Relaxed crystal structures

Sc6SeS5 (C2/m), relaxed in r2SCAN:
{"group": "C2/m", "cell": {"a": 6.432, "b": 11.148, "c": 6.439, "beta": 109.48}, "sites": [["Sc", "4i", 0.2545, 0, 0.735], ["Sc", "8j", 0.2395, 0.3273, 0.7329], ["Se", "2a", 0, 0, 0], ["S", "2d", 0, 0.5, 0.5], ["S", "4g", 0, 0.3331, 0], ["S", "4h", 0, 0.1626, 0.5]]}

Sc2InS4 (Fd-3m), relaxed in r2SCAN:
{"group": "Fd-3m", "origin": 2, "cell": {"a": 10.817}, "sites": [["Sc", "16c", 0, 0, 0], ["In", "8b", 0.375, 0.375, 0.375], ["S", "32e", 0.2396, 0.2396, 0.2396]]}

Sc2InS4 (C2/m), relaxed in r2SCAN:
{"group": "C2/m", "cell": {"a": 19.24, "b": 3.739, "c": 9.136, "beta": 105}, "sites": [["In", "2c", 0, 0, 0.5], ["In", "2b", 0, 0.5, 0], ["Sc", "4i", 0.2041, 0, 0.3417], ["Sc", "4i", 0.1558, 0, 0.9513], ["S", "4i", 0.0789, 0, 0.1495], ["S", "4i", 0.6693, 0, 0.4911], ["S", "4i", 0.7308, 0, 0.1472], ["S", "4i", 0.5831, 0, 0.8031]]}

Sc2InS4 (Fd-3m), relaxed in r2SCANh:
{"group": "Fd-3m", "origin": 2, "cell": {"a": 10.782}, "sites": [["Sc", "16c", 0, 0, 0], ["In", "8b", 0.375, 0.375, 0.375], ["S", "32e", 0.24, 0.24, 0.24]]}

Sc2InS4 (C2/m), relaxed in r2SCANh:
{"group": "C2/m", "cell": {"a": 19.205, "b": 3.736, "c": 9.143, "beta": 105.01}, "sites": [["In", "2c", 0, 0, 0.5], ["In", "2b", 0, 0.5, 0], ["Sc", "4i", 0.2041, 0, 0.3417], ["Sc", "4i", 0.1558, 0, 0.9519], ["S", "4i", 0.0789, 0, 0.1491], ["S", "4i", 0.6693, 0, 0.4909], ["S", "4i", 0.7309, 0, 0.1473], ["S", "4i", 0.583, 0, 0.8041]]}

ScAsS (P4/nmm), relaxed in r2SCAN:
{"group": "P4/nmm", "origin": 2, "cell": {"a": 3.678, "c": 8.068}, "sites": [["Sc", "2c", 0.25, 0.25, 0.2925], ["As", "2a", 0.75, 0.25, 0], ["S", "2c", 0.25, 0.25, 0.6239]]}

ScAsS (Pnma), relaxed in r2SCAN:
{"group": "Pnma", "cell": {"a": 16.155, "b": 3.673, "c": 3.682}, "sites": [["Sc", "4c", 0.1464, 0.25, 0.737], ["As", "4c", 0.0007, 0.25, 0.2313], ["S", "4c", 0.3119, 0.25, 0.7399]]}

Sc3InS6 (R3), relaxed in r2SCAN:
{"group": "R3", "cell": {"a": 6.495, "c": 17.626}, "sites": [["Sc", "3a", 0, 0, 0], ["Sc", "3a", 0, 0, 0.1958], ["Sc", "3a", 0, 0, 0.5049], ["In", "3a", 0, 0, 0.7017], ["S", "9b", 0.0015, 0.69, 0.5972], ["S", "9b", 0.0107, 0.3102, 0.0975]]}

Sc3InS6 (I41/amd), relaxed in r2SCAN:
{"group": "I4_1/amd", "origin": 2, "cell": {"a": 7.574, "c": 32.107}, "sites": [["In", "8e", 0, 0.25, 0.2046], ["Sc", "8c", 0, 0, 0], ["Sc", "16h", 0, 0.9803, 0.3324], ["S", "16h", 0, 0.9879, 0.2514], ["S", "16h", 0, 0.0171, 0.0787], ["S", "16h", 0, 0.0227, 0.4135]]}

CuScS2 (P3m1), relaxed in r2SCAN:
{"group": "P3m1", "cell": {"a": 3.735, "c": 5.997}, "sites": [["Cu", "1a", 0, 0, 0], ["Sc", "1b", "1/3", "2/3", 0.3989], ["S", "1a", 0, 0, 0.6232], ["S", "1c", "2/3", "1/3", 0.1401]]}

Sc2SeS2 (Immm), relaxed in r2SCAN:
{"group": "Immm", "cell": {"a": 3.765, "b": 5.112, "c": 11.86}, "sites": [["Sc", "4i", 0, 0, 0.1631], ["Se", "2b", 0, 0.5, 0.5], ["S", "4j", 0.5, 0, 0.3098]]}

Sc2SeS2 (Fddd), relaxed in r2SCAN:
{"group": "Fddd", "origin": 2, "cell": {"a": 10.808, "b": 7.421, "c": 22.29}, "sites": [["Sc", "16g", 0.125, 0.125, 0.0395], ["Sc", "16g", 0.125, 0.125, 0.3777], ["Se", "16f", 0.125, 0.3816, 0.125], ["S", "32h", 0.113, 0.3836, 0.4551]]}
